Relaxed structures: amorphous B73N17H10 at 2.500 g/cm³

A learned potential made each cell by melting and quenching, and DFT then relaxed it at 0 K.

A cell of the glass, at a fixed density (B79H11N18), relaxed in r2SCAN+rVV10:
108
Lattice="9.0534 0 0 0 9.0534 0 0 0 9.0534" pbc="T T T"
B 7.218 3.191 0.039
N 3.241 4.769 0.059
B 0.421 0.099 0.205
N 5.329 8.624 0.187
B 6.537 7.81 0.353
B 5.86 1.065 0.541
H 9.015 7.064 0.555
N 5.322 5.479 0.695
N 0.782 7.663 0.73
N 3.159 0.942 0.845
B 1.614 1.222 0.763
N 3.224 7.175 0.769
B 4.432 4.309 0.872
H 2.584 4.905 0.884
B 4.012 8.544 1
B 7.335 1.732 1.202
B 0.967 2.572 1.598
N 6.999 7.32 1.59
B 9.025 0.861 1.662
B 7.958 4.878 1.679
B 6.326 5.984 1.799
B 4.541 3.154 2.009
B 7.345 3.295 1.978
H 1.805 5.01 1.994
B 5.328 1.601 2.145
B 3.591 1.713 2.117
B 0.947 7.846 2.234
B 3.269 6.985 2.399
B 8.496 2.201 2.523
B 0.039 3.863 2.485
N 4.242 8.29 2.521
B 1.694 3.932 2.553
H 5.182 7.91 2.615
N 8.921 8.717 2.719
B 7.549 7.947 2.813
B 6.79 4.686 2.919
B 5.962 2.935 3.025
B 3.077 3.151 2.983
N 1.986 7.38 2.981
B 4.254 0.597 3.237
H 8.832 6.37 3.187
B 3.881 5.62 3.39
B 4.695 3.956 3.543
B 8.359 5.143 3.464
B 5.604 5.722 3.485
B 5.765 1.292 3.777
B 2.874 1.605 3.879
B 0.769 4.324 4.054
B 6.503 7.181 4.117
B 6.58 8.899 4.063
B 0.017 0.126 4.176
B 8.819 1.868 4.186
B 8.117 6.688 4.194
B 1.918 7.179 4.47
B 3.729 3.006 4.625
B 7.012 5.478 4.562
B 1.376 1.186 4.747
N 1.477 5.594 4.71
B 4.344 1.401 4.841
B 5.504 2.76 4.753
B 2.955 5.369 4.816
B 7.643 0.787 4.982
H 4.157 7.214 5.14
B 1.073 8.417 5.222
B 0.614 3.028 5.323
N 3.238 6.869 5.418
B 8.617 7.629 5.438
N 3.192 4.009 5.614
H 1.044 5.606 5.636
B 8.064 2.198 5.714
B 6.658 8.645 5.8
B 7.208 4.921 6.14
B 4.278 0.512 6.244
B 6.47 3.285 6.158
H 3.99 4.181 6.237
B 2.099 3.415 6.442
B 1.294 0.401 6.542
B 8.379 3.591 6.528
N 5.354 8.722 6.533
H 4.858 5.134 6.64
B 7.711 0.833 6.755
B 0.667 7.844 6.813
B 3.124 6.995 6.902
B 2.817 0.977 6.953
B 5.784 4.59 7.075
B 7.856 8.083 7.054
H 0.439 5.682 7.199
H 1.765 4.51 7.275
B 8.549 5.031 7.388
B 7.434 2.354 7.453
B 9.02 0.157 7.638
N 1.843 7.143 7.586
B 2.565 2.389 7.75
B 7.035 5.756 7.731
N 4.291 6.83 7.706
B 5.333 7.864 7.714
B 5.886 3.001 7.93
N 6.864 7.291 7.993
B 1.208 1.189 8.072
B 8.695 3.408 8.237
B 2.335 3.876 8.261
N 5.113 1.927 8.582
B 3.749 1.737 8.69
B 6.187 4.628 8.732
B 1.122 2.75 8.82
B 7.912 4.803 9.009
B 4.045 6.179 8.997
B 1.967 7.282 9.005

A cell of the glass, at a fixed density (B80H11N19), relaxed in r2SCAN+rVV10:
110
Lattice="9.12 0 0 0 9.12 0 0 0 9.12" pbc="T T T"
H 5.17 3.158 0.151
B 2.913 0.091 0.319
B 8.137 3.078 0.339
N 4.235 5.7 0.35
B 5.119 8.167 0.414
B 0.558 2.323 0.482
B 3.095 6.717 0.532
B 0.224 7.235 0.461
B 0.458 4.069 0.595
B 7.019 5.555 0.576
H 3.319 1.168 0.727
N 3.642 8.04 0.662
B 7.677 7.039 1.003
N 7.201 0.516 1.35
N 7.078 2.988 1.347
B 1.418 6.563 1.448
B 6.496 8.28 1.503
H 0.726 0.534 1.592
N 0.967 1.52 1.748
B 6.48 1.752 1.713
B 6.464 4.269 1.69
H 8.078 0.5 1.865
B 4.313 5.409 1.876
B 2.486 1.5 1.966
N 3.039 2.85 1.962
B 4.442 2.916 2.107
N 5.067 4.166 2.098
B 0.92 4.872 2.062
N 5.14 1.657 2.179
B 2.216 3.927 2.223
B 2.522 5.662 2.321
B 7.541 5.688 2.278
B 7.367 7.404 2.683
B 1.078 7.601 2.835
N 3.053 0.529 2.901
B 5.671 7.798 2.931
B 4.458 0.65 2.98
N 4.903 6.458 2.975
B 0.506 1.945 3.195
B 9.003 5.186 3.402
B 0.86 3.586 3.478
B 6.339 6.236 3.492
B 2.078 8.754 3.545
B 8.688 8.016 3.56
B 7.35 4.855 3.748
B 3.631 6.068 3.743
N 5.285 8.903 3.91
B 2.282 7.053 3.986
B 0.628 0.633 4.239
B 8.517 3.556 4.22
H 2.917 4.109 4.184
H 4.521 4.198 4.215
B 0.545 6.547 4.231
B 8.106 0.23 4.445
B 1.721 2.413 4.389
H 4.883 2.475 4.456
B 6.47 0.608 4.606
N 3.684 4.698 4.558
H 4.651 8.488 4.601
B 5.999 2.285 4.81
B 6.961 3.686 4.824
B 6.549 5.54 5.075
B 0.849 3.5 5.271
H 5.41 5.653 5.367
B 1.776 8.878 5.353
B 2.906 1.948 5.46
B 1.647 7.036 5.584
N 2.929 0.529 5.868
B 0.064 0.601 5.87
B 8.35 3.42 6.047
B 3.626 4.266 6.037
B 0.039 6.575 5.993
B 7.412 0.125 6.055
B 6.126 1.29 6.201
N 3.594 2.878 6.304
B 6.634 2.935 6.316
B 7.53 6.085 6.32
B 0.62 8.179 6.583
B 3.963 0.008 6.672
B 8.082 7.689 6.669
B 0.758 3.825 6.835
B 7.763 1.736 6.852
B 0.278 2.003 6.882
B 3.296 6.634 6.859
N 4.219 7.722 6.965
B 8.523 4.948 7.093
N 3.717 5.241 7.067
N 5.013 0.967 7.22
B 1.559 6.795 7.203
B 4.146 2.264 7.575
B 6.099 3.862 7.556
B 6.996 8.367 7.638
B 6.853 5.266 7.947
B 5.409 7.598 7.884
B 1.135 1.505 8.246
B 0.767 4.966 8.217
B 1.021 8.139 8.247
B 5.749 0.148 8.309
H 3.323 1.856 8.295
N 4.881 3.415 8.328
B 8.512 1.709 8.437
B 4.115 4.728 8.355
B 1.551 3.366 8.498
N 1.805 0.214 8.612
B 8.365 8.125 8.572
H 2.685 3.67 8.708
B 8.242 4.69 8.829
B 1.566 6.478 8.823
B 7.443 0.466 8.91
B 5.647 6.34 9.026

A cell of the glass, at a fixed density (B79H11N18), relaxed in r2SCAN+rVV10:
108
Lattice="9.0534 0 0 0 9.0534 0 0 0 9.0534" pbc="T T T"
B 6.445 1.696 0.011
B 2.014 4.912 0.036
B 2.471 1.605 0.055
B 5.066 7.681 0.295
N 5.021 1.578 0.509
B 7.675 8.941 0.499
N 9.004 0.707 0.626
B 8.753 2.288 0.687
B 6.729 4.003 0.718
B 5.709 0.186 0.794
B 0.661 5.902 0.881
N 7.261 2.512 0.975
N 5.118 4.044 0.972
B 2.303 8.047 1.213
B 2.095 2.933 1.298
B 5.745 6.576 1.325
B 0.869 9.043 1.631
B 2.431 0.699 1.689
B 4.677 2.694 1.671
N 0.577 3.087 1.689
H 3.66 5.655 1.694
B 8.998 4.526 1.831
H 7.618 8.419 1.771
B 4.799 5.249 1.923
B 0.952 7.254 1.935
N 7.477 4.678 1.957
B 5.057 8.036 1.956
H 5.886 9.01 2.177
N 3.176 3.217 2.294
B 7.219 6.159 2.262
B 3.538 8.489 2.45
B 6.931 2.258 2.452
H 2.086 5.147 2.496
B 8.179 7.514 2.581
N 5.543 2.259 2.8
H 7.215 4.206 2.83
B 3.352 4.674 2.799
B 5.652 6.514 2.94
H 0.154 4.949 3.025
B 1.222 0.877 3.051
B 0.389 2.352 3.116
B 0.527 8.292 3.244
B 2.109 7.288 3.257
N 7.935 2.285 3.437
B 2.947 0.781 3.452
B 2.105 5.65 3.686
B 4.95 5.053 3.806
B 2.804 3.15 3.905
B 7.095 6.85 3.918
H 5.789 4.242 4.043
B 5.1 2.027 4.128
B 3.262 8.237 4.093
N 1.199 3.227 4.187
B 8.109 8.196 4.183
B 0.721 4.772 4.251
H 7.58 0.182 4.362
N 3.593 1.9 4.378
B 1.731 8.879 4.436
B 3.349 4.717 4.48
B 5.562 6.54 4.626
B 7.5 2.11 4.797
N 6.086 1.898 5.179
B 0.814 2.568 5.443
B 4.214 5.781 5.425
B 4.342 7.544 5.379
B 8.627 5.433 5.536
B 8.257 7.249 5.614
B 6.929 6.16 5.692
B 3.099 8.793 5.706
N 8.508 2.273 5.828
B 3.3 1.501 5.894
B 1.502 0.455 6.122
H 6.821 3.761 6.087
H 1.676 6.672 6.084
B 3.269 4.527 6.21
N 1.833 1.944 6.302
H 2.079 4.627 6.47
B 7.318 4.705 6.542
B 0.564 6.533 6.45
B 5.746 1.844 6.592
B 5.32 8.09 6.701
B 6.88 7.498 6.932
B 3.672 7.795 6.9
N 4.314 1.976 6.994
N 0.696 0.056 7.249
B 8.083 2.254 7.208
B 4.497 5.122 7.238
B 6.082 5.719 7.226
B 8.851 7.966 7.155
B 3.955 3.43 7.328
B 8.931 5.103 7.345
N 6.773 1.822 7.616
B 1.534 2.302 7.751
B 0.928 3.954 7.99
B 4.473 8.636 8.117
N 0.027 2.673 8.25
B 0.392 6.699 8.223
B 7.162 4.886 8.321
B 4.023 1.188 8.43
B 3.286 5.791 8.352
B 0.884 0.763 8.472
B 7.843 7.682 8.48
B 2.567 3.335 8.641
B 6.581 6.572 8.67
B 3.438 7.437 8.702
B 4.187 4.253 8.761
B 8.198 5.992 8.976
B 1.953 6.635 9.023

A cell of the glass, at a fixed density (B80H11N19), relaxed in r2SCAN+rVV10:
110
Lattice="9.12 0 0 0 9.12 0 0 0 9.12" pbc="T T T"
B 0.287 5.884 0.067
B 2.839 2.657 0.255
B 8.804 4.074 0.301
B 3.515 5.321 0.309
N 2.421 4.172 0.393
B 3.254 7.685 1.216
B 4.154 0.154 1.341
H 6.707 5.708 1.328
B 4.975 7.777 1.305
B 1.672 1.362 1.419
B 7.971 1.532 1.358
N 5.551 3.356 1.376
B 0.6 6.744 1.505
B 3.349 1.625 1.745
B 8.436 3.157 1.732
N 3.827 5.258 1.822
B 2.425 4.596 1.891
B 2.544 9.112 1.98
B 6.747 2.665 2.064
B 8.408 7.69 2.123
B 4.765 4.138 2.259
B 8.251 0.182 2.394
B 0.353 1.647 2.385
B 7.043 6.337 2.36
B 5.487 9.026 2.352
B 6.723 0.967 2.466
B 3.967 6.653 2.466
B 2.212 7.373 2.451
B 1.273 5.82 2.699
B 5.619 7.366 2.833
B 4.038 0.682 2.909
B 8.715 6.285 2.879
B 0.185 3.242 3.221
B 1.431 4.257 3.162
B 7.634 3.626 3.276
H 8.735 7.386 3.473
B 7.547 5.267 3.618
B 2.19 8.607 3.68
B 0.053 0.456 3.796
B 3.698 2.174 3.752
B 2.755 3.676 3.863
B 4.446 3.833 3.872
B 7.413 0.302 3.953
B 6.835 2.123 4.014
B 6.167 6.29 4.006
B 2.863 6.743 4.024
H 0.904 8.617 4.108
B 0.662 1.92 4.274
B 3.408 0.542 4.448
B 1.719 5.455 4.403
B 6.315 8.096 4.351
B 5.297 2.434 4.699
H 5.562 9.091 4.725
B 2.289 1.97 4.798
B 8.453 2.987 4.754
B 3.423 5.04 4.836
B 5.192 5.118 4.824
B 8.307 1.281 5.057
B 2.976 8.149 5.137
B 8.128 5.628 5.304
B 4.639 8.603 5.42
B 4.099 6.874 5.505
B 7.171 7.006 5.552
B 0.675 5.591 5.733
H 0.24 8.04 5.92
N 5.038 2.405 6.135
B 8.752 4.101 6.076
H 2.262 8.215 6.086
H 8.261 0.926 6.202
N 5.698 4.706 6.238
B 8.817 7.019 6.208
N 2.547 2.047 6.346
B 2.938 4.554 6.452
B 6.824 5.6 6.524
H 6.318 6.947 6.462
H 4.971 8.994 6.47
H 2.634 1.047 6.601
B 5.923 3.32 6.723
H 1.692 2.397 6.797
B 3.816 2.684 6.925
B 1.296 4.549 6.935
N 4.066 6.547 6.907
B 4.439 5.112 7.165
B 0.733 6.179 7.512
B 0.098 3.532 7.698
N 7.098 5.611 8.009
N 6.534 3.093 8.073
B 8.244 6.621 8.105
B 3.921 7.509 8.098
N 3.484 9.062 8.135
B 7.635 4.176 8.226
B 6.929 1.647 8.39
B 2.126 0.323 8.532
N 5.944 0.645 8.453
B 0.335 2.183 8.523
N 4.085 2.459 8.458
N 7.766 8 8.506
B 4.486 0.941 8.591
B 1.529 7.114 8.609
B 6.418 8.397 8.609
N 1.054 8.542 8.588
B 1.156 4.522 8.702
N 4.798 4.922 8.667
B 8.786 8.941 8.66
B 5.883 5.948 8.789
N 8.303 1.265 8.889
N 1.684 1.706 8.992
B 5.242 3.436 9.027
N 5.406 7.361 8.961
N 2.976 6.833 9.088

A cell of the glass, at a fixed density (B78H10N18), relaxed in r2SCAN+rVV10:
106
Lattice="9.0214 0 0 0 9.0214 0 0 0 9.0214" pbc="T T T"
B 1.491 6.743 0.008
B 5.413 7.347 0.097
N 2.908 6.63 0.213
B 8.015 6.908 0.2
H 3.071 4.008 0.362
H 8.178 4.156 0.547
B 3.432 0.278 0.615
B 8.469 0.656 0.666
N 8.94 3.484 0.681
N 0.322 7.24 0.721
N 6.783 7.422 0.845
B 3.896 7.61 0.81
B 2.141 1.324 0.9
B 6.977 1.362 0.931
B 5.479 2.021 0.873
N 6.209 5.005 1.008
H 0.617 3.924 1.348
B 8.416 2.224 1.379
H 2.793 2.34 1.5
H 2.062 5.457 1.603
B 5.999 6.353 1.57
B 7.229 8.635 1.632
B 3.896 1.625 1.67
B 0.044 8.389 1.711
B 0.698 1.048 1.808
B 6.236 3.949 2.055
B 6.933 2.439 2.201
N 1.666 4.746 2.215
B 3.763 8.844 2.244
H 2.49 8.669 2.421
N 4.945 4.051 2.823
N 5.641 6.314 3.026
B 8.604 1.958 3.11
B 4.475 5.398 3.11
B 4.242 2.746 3.237
B 0.566 5.014 3.17
B 8.209 7.906 3.152
B 6.588 8.875 3.194
B 0.446 0.167 3.322
B 2.378 4.61 3.486
H 2.085 2.012 3.604
B 7.805 4.691 3.58
B 6.145 4.893 3.581
B 8.553 6.284 3.719
B 2.692 8.352 3.656
B 4.789 8.889 3.66
B 6.979 1.563 3.765
B 8.869 3.456 3.827
N 3.356 5.615 3.833
B 5.339 1.501 3.878
B 5.733 7.513 3.972
B 7.956 0.281 4.152
B 2.668 2.859 4.281
N 1.577 0.035 4.414
B 3.025 6.92 4.434
B 1.215 4.028 4.539
B 0.809 5.75 4.824
B 1.711 1.495 5.028
B 4.533 2.511 5.031
B 4.475 7.864 5.15
B 6.206 4.726 5.209
B 8.058 5.615 5.213
B 4.673 0.738 5.369
B 6.187 1.814 5.371
N 1.846 6.684 5.392
B 9.015 4.244 5.633
B 6.188 7.471 5.615
B 7.813 1.119 5.658
B 1.26 8.099 5.73
B 3.237 1.876 5.84
B 0.326 1.876 5.889
N 6.654 5.957 5.886
B 7.614 8.47 5.864
B 5.759 3.373 6.021
H 3.547 4.393 6.001
N 8.868 7.796 6.235
B 4.953 8.523 6.636
B 4.175 3.388 6.671
B 2.34 6.216 6.732
B 2.038 1.121 6.904
N 2.119 8.668 6.873
B 8.743 3.21 6.97
B 2.986 4.704 7.082
B 8.89 6.715 7.144
B 3.301 7.896 7.099
B 7.061 2.702 7.178
B 6.503 6.147 7.308
B 7.405 0.791 7.382
B 1.289 4.589 7.463
B 0.533 1.808 7.612
B 3.364 2.186 7.604
H 6.654 8.922 7.62
N 1.122 6.116 7.681
B 5.675 3.443 7.799
B 3.647 6.197 7.892
H 0.191 8.856 7.891
N 7.759 6.35 7.951
N 5.231 6.126 8.121
N 8.706 0.671 8.195
B 6.212 1.775 8.419
B 0.71 3.301 8.433
B 2.528 3.682 8.372
B 4.488 8.617 8.356
B 4.513 1.335 8.506
B 1.939 2.071 8.463
B 5.696 4.788 8.736

A cell of the glass, at a fixed density (B80H11N19), relaxed in r2SCAN+rVV10:
110
Lattice="9.12 0 0 0 9.12 0 0 0 9.12" pbc="T T T"
B 1.756 6.996 0.067
N 4.098 3.494 0.196
N 1.046 1.252 0.45
N 1.028 3.972 0.43
B 3.711 0.03 0.506
B 6.366 1.836 0.509
B 3.611 4.928 0.482
B 1.905 5.224 0.608
B 1.391 2.625 0.759
B 6.798 7.712 0.887
N 7.047 3.021 1.023
B 8.145 6.795 1.153
B 8.367 8.612 1.203
B 2.14 0.775 1.343
B 4.25 7.654 1.328
B 6.696 0.302 1.367
B 4.915 0.884 1.434
B 2.601 8.156 1.352
B 3.977 2.679 1.536
B 4.379 5.944 1.644
B 1.688 6.671 1.693
N 2.484 2.283 1.767
H 0.121 4.531 1.85
B 5.639 8.219 2.049
B 2.762 5.396 2.108
N 5.647 5.509 2.233
B 7.699 3.282 2.315
B 0.252 7.211 2.294
B 6.582 6.61 2.449
B 7.81 0.764 2.615
B 3.24 6.979 2.561
B 5.726 4.229 2.734
N 8.621 4.535 2.691
N 4.635 3.266 2.805
B 8.245 6.047 2.847
N 8.238 2.111 2.905
B 1.805 8.951 2.891
B 6.05 0.485 2.982
B 9.068 8.777 3.009
B 4.839 1.71 3.081
B 1.963 2.709 3.154
H 6.692 3.83 3.352
B 2.207 4.47 3.36
B 6.069 7.996 3.734
B 0.232 2.338 3.843
B 3.461 3.385 3.821
B 0.545 4.049 3.766
B 1.073 0.904 3.94
B 2.617 7.782 3.855
B 8.961 7.31 3.966
B 3.523 1.696 4.143
B 7.314 6.859 4.24
B 7.651 8.683 4.214
H 5.242 5.339 4.429
B 2.593 0.332 4.453
H 5.178 7.787 4.489
B 1.363 5.161 4.718
B 2.983 4.632 4.838
B 1.337 6.913 4.79
H 3.619 5.655 4.947
H 6.021 2.246 5.125
B 9.059 1.257 5.209
N 7.848 0.433 5.378
B 8.959 3.013 5.454
B 5.739 5.252 5.486
B 2.481 8.086 5.508
B 6.305 3.315 5.566
N 7.658 3.686 5.579
N 7.029 6.108 5.611
B 3.528 3.214 5.655
B 1.439 0.466 5.784
B 3.291 1.455 5.847
B 7.897 4.986 6.111
B 0.783 7.867 6.072
N 3.654 7.608 6.237
B 2.129 4.258 6.304
B 1.168 6.051 6.341
B 4.729 8.514 6.347
N 4.478 0.811 6.373
B 3.691 6.2 6.422
B 4.886 3.85 6.469
B 7.538 0.249 6.75
N 4.904 5.436 6.681
B 0.446 1.777 6.761
B 2.205 2.419 6.892
B 0.759 3.454 6.901
B 7.16 7.062 6.895
N 2.482 5.596 7.008
B 9.053 5.247 7.221
B 8.862 7.195 7.219
B 6.164 8.435 7.162
B 5.529 0.994 7.307
N 8.508 1.048 7.68
H 2.72 2.093 7.905
B 5.761 5.704 7.901
H 7.939 1.81 8.064
B 5.335 3.372 8.094
N 5.87 1.971 8.275
H 5.587 8.408 8.306
H 3.609 0.026 8.446
N 6.313 4.498 8.391
B 2.807 5.959 8.44
B 6.119 7.221 8.524
B 0.552 7.862 8.534
B 9.03 4.253 8.612
H 3.348 3.083 8.75
B 8.908 6.297 8.738
B 0.124 0.338 8.906
B 7.415 3.969 9.066
B 4.373 6.501 9.094
